Relaxed structures from a DFT study of an N dangling bond (backed by two Si) near the interface of Si4O5N2 on Si(001)

They can include metastable forms and reference structures, such as a clean host or a free molecule. Learned potentials proposed many of the starting structures, and made any amorphous part.

A reaction's end (H7N22O54Si154, charge +1), relaxed in r2SCAN:
237
Lattice="11.5491 0 0 0 11.5491 0 -0.5436 -0.5228 28.8671" pbc="T T T"
O 10.915 7.25 0.191
O 0.391 11.348 0.292
O 3.298 11.315 0.314
Si 10.299 11.413 0.517
Si 9.302 3.836 0.585
O 5.164 6.019 0.583
Si 4.574 7.527 0.647
Si 4.939 11.248 0.63
Si 2.21 3.55 0.67
Si 5.212 3.282 0.843
Si 9.472 7.434 1.035
Si 2.277 7.574 1.026
Si 1.842 11.344 1.118
Si 9.562 1.783 1.823
O 5.578 8.077 1.804
Si 5.476 5.24 2.041
Si 1.792 5.515 2.032
Si 9.551 9.576 1.972
Si 5.488 1.449 2.14
Si 1.838 1.816 2.236
Si 9.365 5.501 2.249
Si 5.535 9.659 2.284
Si 1.815 9.417 2.378
Si 7.583 1.716 3.272
Si 11.356 1.855 3.419
Si 7.38 5.602 3.436
Si 11.401 5.551 3.435
Si 7.612 9.649 3.397
Si 3.651 5.555 3.509
Si 11.34 9.448 3.52
Si 3.698 1.718 3.634
Si 3.689 9.556 3.736
Si 7.492 3.643 4.745
Si 7.496 7.609 4.715
Si 7.584 -0.071 4.826
Si 11.354 7.492 4.818
Si 11.363 11.443 4.787
Si 3.7 3.68 4.918
Si 11.377 3.697 4.867
Si 3.697 7.508 4.877
Si 3.643 11.438 5.051
Si 9.406 7.529 6.143
Si 9.479 -0.11 6.198
Si 1.747 3.68 6.24
Si 5.641 3.667 6.224
Si 9.412 3.697 6.169
Si 1.735 7.529 6.19
Si 5.637 7.553 6.191
Si 5.657 11.422 6.225
Si 1.67 11.43 6.255
Si 9.418 5.626 7.545
Si 1.708 9.471 7.538
Si 9.445 9.476 7.515
Si 1.724 1.777 7.614
Si 5.624 1.762 7.598
Si 9.454 1.79 7.575
Si 1.745 5.626 7.582
Si 5.647 5.624 7.557
Si 5.616 9.479 7.557
Si 3.678 1.751 8.924
Si 7.536 1.757 8.946
Si 3.698 5.633 8.919
Si 11.354 5.631 8.929
Si 3.647 9.495 8.874
Si 7.538 9.488 8.913
Si 11.358 9.484 8.907
Si 11.365 1.778 8.96
Si 7.533 5.629 8.953
Si -0.174 -0.161 10.314
Si 3.659 -0.168 10.286
Si 7.524 -0.161 10.322
Si -0.174 3.696 10.296
Si 3.686 3.677 10.262
Si 7.522 3.681 10.277
Si -0.172 7.586 10.276
Si 3.661 7.597 10.257
Si 7.533 7.583 10.284
Si 9.437 3.646 11.618
Si 1.773 3.66 11.636
Si 5.598 3.686 11.63
Si 9.464 7.609 11.632
Si 5.584 7.662 11.612
Si 1.764 -0.168 11.688
Si 5.565 -0.159 11.663
Si 9.456 -0.153 11.684
Si 1.749 7.562 11.658
Si 9.48 5.616 12.844
Si 5.538 5.697 12.848
Si 5.564 1.76 13.017
Si 1.758 5.588 12.962
Si 1.749 1.759 13.06
Si 9.444 1.764 13.056
Si 1.805 9.468 13.082
Si 5.617 9.527 13.112
Si 9.45 9.498 13.077
Si 7.515 5.777 14.045
Si -0.212 5.441 14.247
Si 3.696 5.673 14.31
Si -0.182 1.715 14.439
Si 7.481 1.73 14.382
Si 3.677 1.816 14.438
Si -0.15 9.428 14.401
Si 3.715 9.465 14.529
Si 7.557 9.631 14.516
Si 7.327 3.861 15.291
Si -0.12 7.368 15.521
Si 7.523 7.555 15.591
Si -0.181 -0.226 15.813
Si 3.744 -0.095 15.821
Si -0.261 3.617 15.835
Si 3.616 3.808 15.752
Si 3.733 7.478 15.87
Si 7.626 -0.006 16.058
Si 9.07 3.862 16.746
Si 5.625 4.448 16.809
Si 9.488 7.091 16.757
Si 5.772 6.802 16.946
Si 1.687 6.877 16.922
Si 1.755 0.185 17.023
H 1.737 1.684 17.052
Si 1.706 4.372 17.063
Si 5.591 -0.034 17.316
N 9.286 5.436 17.407
Si 9.686 -0.02 17.479
O 8.313 2.773 17.797
O 1.372 7.833 18.235
O 5.376 10.118 18.221
N 5.665 1.347 18.448
O 6.046 3.962 18.362
N 9.778 7.644 18.403
O 6.26 6.983 18.516
O 9.488 10.253 18.47
O 10.238 1.135 18.553
Si 6.91 2.61 18.618
O 1.98 3.722 18.561
Si 9.704 6.02 18.929
Si 1.852 -0.051 19.353
Si 9.393 8.945 19.408
O 11.123 5.441 19.467
N 3.566 -0.101 19.626
O 3.423 8.669 19.568
Si 4.434 9.944 19.555
Si 1.815 8.379 19.679
Si 4.547 1.322 19.8
Si 7.131 7.084 19.872
Si 10.877 1.321 20.046
N 1.051 1.488 19.963
Si 1.93 3.036 20.031
N 7.804 8.677 20.004
N 1.188 9.991 20.046
O 7.416 2.333 20.13
N 8.488 5.948 20.117
N 3.487 2.524 20.583
O 1.363 7.105 20.685
O 7.571 -0.294 20.819
Si 0.467 5.703 20.795
O 10.372 9.016 20.76
O 5.417 9.707 20.822
O 10.605 -0.007 20.92
O 10.179 2.495 20.948
O 1.33 4.298 20.984
H 6.174 6.854 20.957
Si 7.021 9.753 21.061
Si 7.048 1.189 21.241
Si -0.102 10.188 21.163
N 5.372 1.16 21.36
Si 9.018 5.669 21.701
N 10.764 5.883 22.031
H 2.908 0.508 22.096
Si 3.878 1.607 22.08
O 8.64 4.184 22.23
Si 9.238 2.682 22.266
O 8 1.656 22.472
O 8.145 6.679 22.62
O 7.332 9.266 22.596
O 0.534 10.344 22.66
Si 7.229 7.822 23.307
O 5.649 7.417 23.365
O 3.93 2.048 23.653
O 10.078 2.593 23.663
H 1.39 4.804 23.699
Si 11.05 6.171 23.681
Si 0.979 10.895 24.14
O 10.705 7.651 24.208
H 6.993 4.511 24.251
N 0.883 5.429 24.313
O 3.224 8.078 24.323
O 2.474 -0.052 24.386
H 9.653 4.441 24.43
O 0.001 0.575 24.545
O 9.669 5.423 24.48
Si 4.707 7.507 24.683
Si 3.561 1.045 24.922
N 7.827 7.758 24.921
Si 10.459 1.678 24.962
N 0.854 9.472 25.098
N 7.12 4.939 25.16
O 4.889 0.264 25.422
O 4.615 6.013 25.356
Si 8.314 6.135 25.362
Si 10.896 8.759 25.414
Si 2.194 8.511 25.524
O 9.773 9.909 25.46
O 9.193 0.919 25.615
N 5.368 8.611 25.82
O 10.976 2.795 26.002
Si 1.369 5.55 25.986
N 7.255 10.557 26.023
O 3.019 1.963 26.139
Si 7.04 8.844 26.05
Si 5.728 5.133 26.176
O 1.802 7.087 26.199
Si 8.879 11.017 26.268
O 2.497 4.484 26.413
O 2.949 9.397 26.627
Si 5.908 -0.08 26.658
N 5.104 3.667 26.8
O 10.903 7.955 26.808
N 8.89 6.18 26.936
Si 3.409 3.283 27.035
N 0 5.262 26.988
Si 4.434 9.1 27.172
O 6.477 1.293 27.299
Si -0.383 3.622 27.38
O 6.322 6.032 27.398
Si 10.48 6.523 27.459
O 7.455 8.383 27.556
Si 6.09 2.747 27.942
N 5.088 10.529 27.88
O 9.207 11.014 27.851
Si 7.634 6.804 27.974
O 0.753 2.839 28.192
O 4.341 7.865 28.19
O 7.463 3.436 28.445
O 9.916 3.631 28.363
H 1.217 7.285 28.533
N 3.206 2.982 28.742

A reaction's end (H7N22O54Si154, charge +1), relaxed in r2SCAN:
237
Lattice="11.5491 0 0 0 11.5491 0 -0.5436 -0.5228 28.8671" pbc="T T T"
O 10.95 7.257 0.162
O 0.417 11.298 0.343
O 3.333 11.271 0.381
Si 10.32 11.377 0.508
Si 2.217 3.506 0.627
Si 9.322 3.801 0.56
O 5.167 5.957 0.624
Si 4.588 7.466 0.687
Si 4.974 11.175 0.681
Si 5.211 3.226 0.81
Si 9.503 7.391 0.994
Si 2.284 7.537 1.019
Si 1.866 11.303 1.148
Si 9.577 1.752 1.824
O 5.558 8.005 1.886
Si 1.799 5.473 2.026
Si 9.552 9.527 1.963
Si 5.483 5.167 2.06
Si 5.504 1.416 2.155
Si 1.846 1.797 2.244
Si 9.39 5.47 2.235
Si 5.533 9.589 2.349
Si 1.821 9.36 2.401
Si 7.598 1.691 3.273
Si 11.363 1.829 3.419
Si 11.411 5.513 3.43
Si 7.403 5.564 3.425
Si 7.628 9.611 3.411
Si 3.648 5.506 3.51
Si 11.333 9.424 3.518
Si 3.707 1.69 3.632
Si 3.674 9.513 3.774
Si 7.503 3.619 4.75
Si 7.501 7.571 4.718
Si 11.355 7.462 4.818
Si 11.362 11.415 4.797
Si 7.587 11.452 4.828
Si 3.693 3.647 4.933
Si 11.379 3.672 4.876
Si 3.691 7.454 4.894
Si 3.637 11.411 5.063
Si 9.407 7.507 6.144
Si 1.743 3.656 6.249
Si 5.642 3.65 6.22
Si 9.415 3.677 6.175
Si 1.727 7.506 6.196
Si 5.636 7.529 6.188
Si 5.655 11.41 6.221
Si 9.473 11.424 6.204
Si 1.662 11.416 6.264
Si 9.414 5.609 7.549
Si 1.705 9.452 7.543
Si 5.602 9.465 7.543
Si 9.436 9.459 7.514
Si 1.714 1.76 7.626
Si 5.612 1.751 7.597
Si 9.447 1.776 7.581
Si 1.733 5.604 7.588
Si 5.634 5.606 7.558
Si 3.669 1.745 8.928
Si 7.521 1.752 8.941
Si 3.686 5.627 8.92
Si 7.522 5.625 8.948
Si 11.344 5.624 8.934
Si 3.645 9.492 8.873
Si 7.515 9.486 8.898
Si 11.347 9.481 8.903
Si 11.352 1.77 8.966
Si -0.187 -0.167 10.313
Si 3.646 -0.171 10.289
Si 7.496 -0.163 10.308
Si -0.188 3.69 10.297
Si 3.662 3.675 10.262
Si 7.498 3.679 10.269
Si -0.184 7.583 10.269
Si 3.645 7.593 10.252
Si 7.498 7.586 10.264
Si 9.414 3.649 11.606
Si 1.753 3.667 11.645
Si 5.577 3.688 11.63
Si 9.432 7.642 11.596
Si 5.563 7.663 11.617
Si 1.748 -0.164 11.692
Si 5.549 -0.153 11.67
Si 9.426 -0.152 11.659
Si 1.737 7.583 11.655
Si 9.418 5.65 12.779
Si 5.475 5.694 12.849
Si 1.738 5.612 12.948
Si 5.533 1.775 13.024
Si 9.411 1.757 13.029
Si 1.742 1.762 13.062
Si 1.789 9.478 13.09
Si 5.591 9.532 13.109
Si 9.427 9.515 13.059
Si 7.476 5.79 14.027
Si 11.272 5.524 14.167
Si 3.651 5.667 14.347
Si -0.216 1.712 14.41
Si 7.463 1.733 14.389
Si -0.185 9.477 14.402
Si 3.655 1.826 14.475
Si 3.699 9.482 14.542
Si 7.54 9.64 14.506
Si 7.257 3.881 15.262
Si -0.172 7.416 15.5
Si 7.47 7.561 15.567
Si 11.204 3.686 15.66
Si -0.162 -0.193 15.834
Si 3.751 -0.091 15.847
Si 3.552 3.809 15.812
Si 3.702 7.495 15.879
Si 7.617 -0.014 16.049
Si 9.035 3.903 16.712
Si 5.589 4.458 16.835
Si 9.433 7.12 16.758
Si 1.628 6.94 16.914
H 1.736 1.717 16.983
Si 1.521 4.432 16.961
Si 5.745 6.82 16.978
Si 1.774 0.224 17.069
Si 5.604 -0.04 17.369
N 9.264 5.46 17.389
Si 9.687 0.013 17.507
O 8.321 2.75 17.688
O 1.338 7.911 18.207
O 6.121 3.968 18.322
O 5.335 10.137 18.272
N 5.718 1.324 18.433
O 1.27 3.726 18.385
N 9.677 7.692 18.38
O 6.287 7.017 18.511
O 9.42 10.288 18.468
O 10.247 1.16 18.552
Si 6.935 2.58 18.576
Si 9.658 6.066 18.938
Si 1.865 0.024 19.428
O 11.101 5.573 19.432
Si 9.334 8.985 19.428
N 3.485 2.812 19.65
O 3.39 8.727 19.557
Si 4.4 10.005 19.632
N 3.562 -0.04 19.736
Si 4.447 1.491 19.737
Si 1.786 8.437 19.676
Si 1.881 3.111 19.783
Si 7.113 7.112 19.915
N 1.039 1.513 19.988
N 1.161 10.047 20.044
Si 10.873 1.357 20.073
O 7.518 2.334 20.05
N 8.465 5.972 20.127
N 7.758 8.726 20.051
O 1.346 7.167 20.658
O 10.354 9.048 20.737
O 1.373 4.367 20.834
Si 0.467 5.742 20.768
O 7.415 -0.227 20.872
O 10.566 0.018 20.927
O 10.149 2.538 20.917
O 5.365 9.705 20.896
H 6.115 6.867 20.955
Si 6.968 9.793 21.133
Si 6.984 1.31 21.213
Si -0.126 10.222 21.173
N 5.305 1.521 21.285
Si 9.042 5.679 21.722
N 10.781 5.88 22.01
H 2.848 2.116 22.12
O 8.641 4.202 22.236
Si 9.237 2.703 22.271
Si 4.274 2.389 22.382
H 4.592 3.832 22.427
O 7.937 1.74 22.454
O 8.15 6.741 22.558
O 7.322 9.301 22.654
O 0.516 10.363 22.669
Si 7.269 7.832 23.34
O 5.691 7.408 23.398
O 10.153 2.423 23.568
H 1.304 4.713 23.701
Si 11.004 6.147 23.698
O 4.466 1.833 23.914
O 10.863 7.729 24.078
Si 1.046 10.891 24.134
O 2.559 -0.043 24.238
H 7.098 4.374 24.313
N 0.895 5.424 24.294
O 3.284 8.076 24.36
O 9.693 5.524 24.452
O 0.09 0.545 24.64
Si 4.752 7.472 24.71
Si 10.497 1.643 24.931
N 7.884 7.724 24.942
Si 3.69 0.895 24.963
N 0.941 9.485 25.127
N 7.15 4.917 25.166
Si 8.427 6.055 25.309
Si 10.969 8.741 25.343
O 4.632 5.978 25.381
O 9.84 9.89 25.446
O 4.837 -0.039 25.608
O 9.226 0.886 25.604
Si 2.243 8.479 25.555
Si 1.389 5.507 25.942
N 5.425 8.541 25.881
O 10.989 2.765 25.981
Si 7.104 8.772 26.073
N 7.316 10.49 26.082
O 3.078 1.844 26.151
Si 5.769 5.093 26.161
O 1.85 7.038 26.206
Si 8.94 10.981 26.247
O 2.5 4.396 26.368
Si 5.967 -0.199 26.747
O 10.93 7.895 26.726
O 2.998 9.324 26.705
N 5.126 3.619 26.792
N 8.914 6.108 26.941
Si 3.43 3.21 26.976
N 0.051 5.227 27.008
Si 4.491 9.023 27.219
O 6.483 1.223 27.329
Si -0.375 3.594 27.339
O 6.33 5.957 27.436
Si 10.502 6.486 27.414
O 7.498 8.315 27.592
O 9.271 10.998 27.847
Si 6.1 2.697 27.915
Si 7.664 6.723 27.946
N 5.176 10.413 27.999
O 0.735 2.783 28.189
O 4.39 7.801 28.256
O 9.935 3.592 28.357
O 7.464 3.375 28.465
H 1.242 7.278 28.527
N 3.211 2.934 28.72

A reaction's end (H7N22O54Si154, charge +1), relaxed in r2SCAN:
237
Lattice="11.5491 0 0 0 11.5491 0 -0.5436 -0.5228 28.8671" pbc="T T T"
O 10.909 7.293 0.165
O 3.302 11.33 0.349
O 0.39 11.351 0.322
Si 10.293 11.418 0.496
Si 2.196 3.557 0.637
Si 9.294 3.849 0.559
O 5.126 6.024 0.603
Si 4.57 7.543 0.648
Si 4.949 11.264 0.617
Si 5.197 3.285 0.808
Si 9.461 7.449 0.992
Si 2.268 7.591 1.007
Si 1.841 11.354 1.128
Si 9.553 1.793 1.812
O 5.557 8.079 1.834
Si 5.463 5.235 2.038
Si 1.789 5.527 2.023
Si 9.542 9.576 1.964
Si 5.487 1.468 2.139
Si 1.83 1.838 2.241
Si 9.372 5.521 2.226
Si 5.533 9.664 2.292
Si 1.81 9.414 2.387
Si 7.582 1.721 3.266
Si 11.344 1.862 3.41
Si 7.385 5.602 3.414
Si 11.396 5.556 3.421
Si 7.613 9.654 3.396
Si 3.64 5.55 3.505
Si 11.328 9.461 3.513
Si 3.695 1.723 3.627
Si 3.68 9.562 3.74
Si 7.491 3.651 4.738
Si 7.493 7.608 4.706
Si 7.579 -0.065 4.824
Si 11.352 7.497 4.811
Si 11.357 11.449 4.79
Si 3.691 3.683 4.923
Si 11.37 3.706 4.864
Si 3.695 7.505 4.877
Si 3.639 11.442 5.055
Si 9.401 7.532 6.133
Si 9.47 -0.104 6.197
Si 1.738 3.68 6.238
Si 5.639 3.669 6.216
Si 9.408 3.7 6.164
Si 1.73 7.533 6.184
Si 5.636 7.554 6.184
Si 5.654 11.426 6.224
Si 1.662 -0.114 6.255
Si 9.415 5.629 7.539
Si 1.708 9.473 7.537
Si 9.441 9.477 7.509
Si 1.719 1.78 7.617
Si 5.619 1.767 7.597
Si 9.45 1.795 7.574
Si 1.739 5.626 7.577
Si 5.639 5.624 7.552
Si 5.613 9.48 7.552
Si 3.674 1.752 8.924
Si 7.531 1.758 8.944
Si 3.692 5.633 8.914
Si 7.528 5.631 8.945
Si 11.348 5.633 8.923
Si 3.647 9.494 8.872
Si 7.533 9.488 8.908
Si 11.351 9.484 8.901
Si 11.358 1.778 8.959
Si -0.176 -0.163 10.308
Si 3.656 -0.169 10.285
Si 7.52 -0.161 10.317
Si -0.178 3.697 10.29
Si 3.677 3.679 10.259
Si 7.515 3.684 10.272
Si -0.176 7.585 10.268
Si 3.656 7.594 10.252
Si 7.526 7.581 10.276
Si 9.432 3.643 11.614
Si 1.765 3.659 11.636
Si 5.592 3.686 11.628
Si 9.458 7.607 11.624
Si 5.579 7.66 11.609
Si 1.758 -0.173 11.687
Si 5.563 -0.162 11.663
Si 9.452 -0.158 11.678
Si 1.743 7.561 11.653
Si 9.476 5.614 12.836
Si 5.527 5.695 12.846
Si 5.558 1.76 13.014
Si 9.441 1.758 13.049
Si 1.75 5.589 12.958
Si 1.742 1.754 13.055
Si 1.8 9.461 13.079
Si 5.611 9.521 13.11
Si 9.445 9.493 13.07
Si 7.511 5.775 14.042
Si -0.219 5.437 14.249
Si 3.685 5.674 14.313
Si -0.189 1.705 14.441
Si 7.479 1.721 14.381
Si 3.668 1.81 14.438
Si -0.158 9.418 14.4
Si 3.708 9.459 14.529
Si 7.553 9.623 14.515
Si 7.321 3.857 15.28
Si -0.129 7.361 15.526
Si 7.524 7.547 15.589
Si 3.605 3.805 15.745
Si -0.187 -0.241 15.809
Si 3.728 -0.103 15.819
Si -0.265 3.611 15.831
Si 3.728 7.474 15.877
Si 7.617 -0.018 16.057
Si 9.06 3.854 16.75
Si 5.619 4.443 16.8
Si 9.483 7.078 16.782
Si 1.675 6.88 16.937
Si 1.741 0.167 17.034
H 1.719 1.666 17.033
Si 5.775 6.798 16.952
Si 1.699 4.368 17.074
Si 5.573 -0.046 17.318
N 9.284 5.422 17.409
Si 9.68 -0.046 17.485
O 8.295 2.751 17.767
O 1.353 7.845 18.23
O 5.355 10.101 18.204
O 6.041 3.948 18.34
N 5.643 1.339 18.427
N 9.767 7.626 18.415
O 10.242 1.114 18.528
O 1.978 3.698 18.55
O 6.279 6.966 18.505
O 9.466 10.223 18.456
Si 6.897 2.591 18.608
Si 9.693 5.997 18.953
Si 1.841 -0.062 19.375
Si 9.377 8.928 19.427
O 11.127 5.434 19.457
O 3.404 8.657 19.55
N 3.558 -0.113 19.612
Si 4.42 9.927 19.551
Si 1.796 8.367 19.693
Si 4.537 1.312 19.8
Si 7.128 7.048 19.892
Si 10.864 1.319 20.039
N 1.043 1.477 19.952
Si 1.92 3.03 20.036
N 7.79 8.651 20.012
O 7.405 2.307 20.104
N 8.473 5.91 20.121
N 1.179 9.983 20.062
N 3.482 2.517 20.572
O 1.347 7.092 20.677
O 7.546 -0.319 20.783
Si 0.434 5.691 20.823
O 10.364 9.018 20.764
O 5.401 9.687 20.81
O 10.593 -0.014 20.903
O 10.15 2.502 20.887
H 6.127 6.82 20.933
O 1.319 4.286 20.972
Si 7.006 9.731 21.069
Si 7.053 1.169 21.232
Si -0.113 10.189 21.187
N 5.371 1.151 21.346
Si 8.999 5.633 21.734
N 10.738 5.863 22.031
H 2.909 0.516 22.09
Si 3.885 1.61 22.08
O 8.622 4.142 22.211
Si 9.254 2.666 22.263
O 8.028 1.61 22.437
O 8.096 6.703 22.547
O 7.306 9.264 22.604
O 0.527 10.377 22.676
Si 7.211 7.806 23.313
O 5.619 7.439 23.364
O 10.198 2.443 23.547
O 3.941 2.05 23.649
H 1.241 4.717 23.745
Si 10.945 6.153 23.722
O 10.789 7.739 24.077
Si 1.002 10.896 24.166
N 0.851 5.46 24.312
O 3.213 8.114 24.337
O 2.514 -0.069 24.374
O 9.635 5.526 24.469
O 0.06 0.564 24.64
Si 4.692 7.533 24.686
H 7.535 2.839 24.814
Si 3.578 1.042 24.913
Si 10.486 1.678 24.935
H 7.306 3.937 24.855
N 7.809 7.742 24.922
N 7.052 5.008 25.125
N 0.865 9.491 25.13
Si 8.36 6.079 25.312
Si 10.896 8.754 25.342
O 4.91 0.275 25.426
O 4.577 6.069 25.409
O 9.772 9.908 25.428
Si 2.184 8.513 25.546
O 9.222 0.922 25.611
N 5.366 8.643 25.821
O 10.993 2.801 25.973
Si 1.343 5.558 25.962
Si 7.05 8.839 26.033
N 7.269 10.561 26.027
O 3.031 1.956 26.135
Si 5.722 5.181 26.173
O 1.801 7.086 26.219
Si 8.899 11.018 26.237
O 2.471 4.479 26.401
Si 5.932 -0.07 26.649
O 10.873 7.923 26.728
O 2.942 9.391 26.665
N 5.098 3.692 26.793
N 8.859 6.157 26.945
Si 3.406 3.297 26.998
N 0.001 5.265 27.015
Si 4.441 9.117 27.168
O 6.487 1.301 27.317
Si -0.4 3.626 27.341
Si 10.448 6.517 27.421
O 6.258 6.053 27.463
O 7.449 8.391 27.552
O 9.226 11.008 27.836
Si 6.081 2.766 27.909
Si 7.613 6.802 27.942
N 5.091 10.552 27.884
O 0.716 2.832 28.196
O 4.362 7.912 28.23
O 9.895 3.601 28.332
O 7.429 3.46 28.474
H 1.198 7.32 28.524
N 3.19 2.987 28.725

A reaction's end (H7N22O54Si154, charge +1), relaxed in r2SCAN:
237
Lattice="11.5491 0 0 0 11.5491 0 -0.5436 -0.5228 28.8671" pbc="T T T"
O 10.901 7.3 0.145
O 0.39 11.349 0.335
O 3.304 11.332 0.366
Si 10.29 11.419 0.487
Si 2.197 3.555 0.631
Si 9.291 3.848 0.553
O 5.105 6.014 0.621
Si 4.571 7.54 0.646
Si 4.954 11.265 0.608
Si 5.198 3.277 0.789
Si 9.448 7.444 0.959
Si 2.267 7.589 1
Si 1.841 11.354 1.133
Si 9.553 1.794 1.817
O 5.551 8.074 1.841
Si 5.46 5.223 2.042
Si 1.79 5.528 2.028
Si 9.537 9.566 1.954
Si 5.49 1.47 2.143
Si 1.828 1.841 2.25
Si 9.376 5.526 2.22
Si 5.534 9.659 2.296
Si 1.808 9.405 2.39
Si 7.584 1.72 3.268
Si 11.342 1.86 3.412
Si 7.39 5.597 3.409
Si 11.395 5.553 3.418
Si 7.615 9.652 3.395
Si 3.639 5.541 3.509
Si 11.32 9.463 3.506
Si 3.697 1.719 3.627
Si 3.677 9.559 3.741
Si 7.493 3.652 4.739
Si 7.494 7.605 4.703
Si 7.58 -0.068 4.825
Si 11.354 7.496 4.808
Si 11.357 11.444 4.793
Si 3.689 3.678 4.929
Si 11.369 3.707 4.866
Si 3.697 7.499 4.878
Si 3.64 11.437 5.058
Si 9.402 7.533 6.13
Si 9.469 -0.104 6.199
Si 1.736 3.677 6.24
Si 5.641 3.668 6.217
Si 9.408 3.699 6.166
Si 1.73 7.533 6.183
Si 5.639 7.553 6.182
Si 5.657 11.425 6.225
Si 1.661 11.434 6.256
Si 9.417 5.63 7.537
Si 1.712 9.471 7.538
Si 9.443 9.476 7.508
Si 1.72 1.778 7.619
Si 5.62 1.767 7.598
Si 9.451 1.795 7.575
Si 1.74 5.626 7.576
Si 5.639 5.624 7.551
Si 5.615 9.479 7.552
Si 3.675 1.752 8.925
Si 7.533 1.758 8.945
Si 3.693 5.634 8.914
Si 7.529 5.633 8.943
Si 11.349 5.634 8.923
Si 3.65 9.494 8.873
Si 7.535 9.488 8.908
Si 11.353 9.485 8.9
Si 11.358 1.778 8.961
Si -0.174 -0.163 10.308
Si 3.659 -0.168 10.286
Si 7.522 -0.16 10.316
Si -0.176 3.698 10.289
Si 3.678 3.68 10.258
Si 7.516 3.685 10.27
Si -0.174 7.586 10.268
Si 3.658 7.594 10.253
Si 7.527 7.581 10.275
Si 9.434 3.646 11.612
Si 1.766 3.662 11.636
Si 5.594 3.688 11.627
Si 9.46 7.609 11.624
Si 5.582 7.661 11.61
Si 1.759 -0.171 11.688
Si 5.565 -0.161 11.664
Si 9.454 -0.157 11.677
Si 1.745 7.564 11.655
Si 9.478 5.616 12.834
Si 5.528 5.696 12.845
Si 5.56 1.764 13.014
Si 9.443 1.76 13.046
Si 1.752 5.592 12.958
Si 1.744 1.757 13.055
Si 1.803 9.463 13.081
Si 5.613 9.524 13.11
Si 9.447 9.495 13.07
Si 7.513 5.777 14.042
Si -0.218 5.44 14.249
Si 3.687 5.678 14.315
Si -0.187 1.707 14.442
Si 7.482 1.724 14.382
Si 3.669 1.813 14.44
Si -0.157 9.422 14.401
Si 3.711 9.463 14.532
Si 7.555 9.628 14.516
Si 7.321 3.86 15.28
Si -0.126 7.364 15.525
Si 7.526 7.551 15.586
Si 3.607 3.809 15.745
Si -0.183 -0.236 15.809
Si 3.73 -0.098 15.82
Si -0.264 3.615 15.83
Si 3.732 7.478 15.878
Si 7.619 -0.013 16.058
Si 9.06 3.858 16.755
Si 5.622 4.448 16.803
Si 9.485 7.082 16.784
Si 1.677 6.886 16.939
Si 1.743 0.17 17.039
H 1.719 1.669 17.027
Si 5.781 6.804 16.958
Si 1.7 4.372 17.077
Si 5.575 -0.039 17.322
N 9.287 5.426 17.406
Si 9.685 -0.04 17.491
O 8.294 2.755 17.766
O 1.357 7.859 18.223
O 5.357 10.105 18.197
O 6.043 3.953 18.339
N 5.644 1.345 18.428
N 9.769 7.632 18.41
O 10.245 1.12 18.529
O 1.98 3.694 18.544
O 6.291 6.974 18.503
O 9.471 10.225 18.451
Si 6.898 2.595 18.615
Si 9.695 6.003 18.956
Si 1.843 -0.06 19.383
O 11.133 5.442 19.447
Si 9.38 8.932 19.429
O 3.412 8.66 19.541
N 3.561 -0.109 19.606
Si 4.426 9.931 19.55
Si 1.804 8.371 19.692
Si 4.538 1.315 19.805
Si 7.133 7.058 19.901
Si 10.864 1.319 20.047
N 1.044 1.479 19.952
Si 1.922 3.032 20.037
N 7.792 8.664 20.01
O 7.406 2.313 20.108
N 8.477 5.918 20.118
N 1.187 9.985 20.065
N 3.484 2.522 20.569
O 1.358 7.093 20.666
O 7.55 -0.304 20.793
Si 0.436 5.697 20.819
O 10.373 9.016 20.758
O 5.408 9.698 20.805
O 10.597 -0.02 20.899
O 10.147 2.496 20.894
H 6.122 6.833 20.931
O 1.32 4.29 20.963
Si 7.013 9.742 21.077
Si 7.053 1.182 21.245
Si -0.107 10.186 21.192
N 5.369 1.154 21.347
Si 9.005 5.649 21.739
N 10.747 5.878 22.023
H 2.907 0.531 22.087
Si 3.888 1.622 22.087
H 5.399 4.375 22.095
O 8.638 4.156 22.198
Si 9.251 2.68 22.27
O 8.014 1.637 22.454
O 8.103 6.732 22.524
O 7.311 9.278 22.606
H 5.802 4.375 22.723
O 0.532 10.376 22.678
Si 7.225 7.818 23.329
O 5.63 7.454 23.368
O 10.192 2.45 23.553
O 3.942 2.048 23.657
H 1.278 4.77 23.731
Si 10.948 6.176 23.718
O 10.805 7.772 24.036
Si 1.003 10.893 24.173
N 0.858 5.485 24.311
O 3.219 8.106 24.348
O 2.513 -0.068 24.375
O 9.652 5.558 24.468
O 0.053 0.56 24.637
Si 4.7 7.511 24.691
Si 3.577 1.041 24.918
Si 10.483 1.678 24.935
N 7.846 7.759 24.918
N 7.058 4.961 25.102
N 0.869 9.492 25.139
Si 8.312 6.01 25.294
Si 10.891 8.758 25.323
O 4.908 0.272 25.432
O 4.571 6.053 25.409
O 9.789 9.933 25.422
O 9.204 0.937 25.602
Si 2.189 8.51 25.551
N 5.374 8.633 25.824
O 11.001 2.789 25.978
Si 1.342 5.565 25.964
Si 7.063 8.822 26.026
N 7.273 10.554 26.034
O 3.022 1.952 26.14
Si 5.777 5.162 26.117
O 1.801 7.09 26.241
Si 8.898 11.027 26.225
O 2.456 4.474 26.409
Si 5.94 -0.073 26.646
O 10.851 7.911 26.698
O 2.949 9.391 26.67
N 5.091 3.688 26.793
N 8.841 6.128 26.938
Si 3.412 3.301 26.986
N -0.004 5.264 27.013
Si 4.451 9.111 27.162
O 6.5 1.3 27.308
Si -0.402 3.627 27.336
Si 10.42 6.508 27.395
O 6.227 6.016 27.492
O 7.441 8.371 27.553
O 9.236 11.024 27.829
Si 6.079 2.77 27.883
Si 7.587 6.771 27.917
N 5.095 10.552 27.887
O 0.705 2.832 28.206
O 4.363 7.926 28.248
O 9.892 3.588 28.331
O 7.418 3.448 28.495
H 1.182 7.322 28.526
N 3.186 2.979 28.726
